Relaxed surfaces of ZnMg4S5 (I4/m)

Miller indices refer to the conventional cell with roughly a = 8.2 Å, c = 5.2 Å. A slab's termination, or an adsorbate's site, needn't be the most stable one. Unless it was free, the lattice is the bulk crystal's, which may come from another functional.

A (310) slab (16 Mg, 20 S and 4 Zn atoms), relaxed in r2SCAN+rVV10:
40
Lattice="5.1656 0 0 2.5828 12.9021 0 0 0 22.1315" pbc="T T F"
S 5.166 0.059 7.089
S 2.583 2.583 7.13
S 5.166 5.095 7.116
S 2.583 7.739 7.082
S 5.166 10.333 7.138
Mg 2.583 0.046 7.296
Mg 2.583 5.135 7.315
Mg 5.166 7.717 7.3
Mg 2.583 10.324 7.313
Zn 5.166 2.586 7.41
Zn 5.166 10.327 9.627
Mg 2.583 2.594 9.712
Mg 5.166 5.159 9.721
Mg 2.583 7.739 9.71
Mg 2.583 12.893 9.68
S 5.166 2.568 9.804
S 2.583 5.172 9.833
S 5.166 7.78 9.793
S 2.583 10.322 9.801
S 5.166 12.864 9.805
S 5.166 0.013 12.328
S 2.583 2.618 12.326
S 5.166 5.16 12.331
S 2.583 7.703 12.339
S 5.166 10.311 12.298
Mg 5.166 7.743 12.422
Mg 2.583 10.323 12.41
Mg 5.166 12.889 12.419
Mg 5.166 2.59 12.451
Zn 2.583 5.155 12.504
Zn 2.583 12.897 14.722
Mg 2.583 2.535 14.835
Mg 5.166 5.158 14.819
Mg 2.583 7.766 14.831
Mg 5.166 10.347 14.817
S 5.166 2.521 15.043
S 2.583 5.15 14.994
S 5.166 7.744 15.049
S 2.583 10.388 15.015
S 5.166 12.9 15.001

A (001) slab (16 Mg, 20 S and 4 Zn atoms), relaxed in r2SCAN+rVV10 with the first 20 atoms held:
40
Lattice="8.16 0 0 0 8.16 0 0 0 22.0685" pbc="T T F"
S 0 0 9.743
Mg 5.72 0.816 9.743
S 3.284 1.662 9.743
Mg 0.816 2.44 9.743
S 6.498 3.284 9.743
Zn 4.08 4.08 9.743
S 1.662 4.876 9.743
Mg 7.344 5.72 9.743
S 4.876 6.498 9.743
Mg 2.44 7.344 9.743
Zn 0 0 12.326
S 5.742 0.796 12.326
Mg 3.264 1.64 12.326
S 0.796 2.418 12.326
Mg 6.52 3.264 12.326
S 4.08 4.08 12.326
Mg 1.64 4.896 12.326
S 7.364 5.742 12.326
Mg 4.896 6.52 12.326
S 2.418 7.364 12.326
S 5.751 0.793 7.097
S 0.793 2.409 7.097
S 4.08 4.08 7.12
S 7.367 5.751 7.097
S 2.409 7.367 7.097
Zn 0 0 7.334
Mg 3.254 1.629 7.252
Mg 6.531 3.254 7.252
Mg 1.629 4.906 7.252
Mg 4.906 6.531 7.252
Zn 4.08 4.08 14.735
Mg 5.709 0.826 14.817
Mg 0.826 2.451 14.817
Mg 7.334 5.709 14.817
Mg 2.451 7.334 14.817
S 0 0 14.949
S 3.287 1.671 14.972
S 6.489 3.287 14.972
S 1.671 4.873 14.972
S 4.873 6.489 14.972
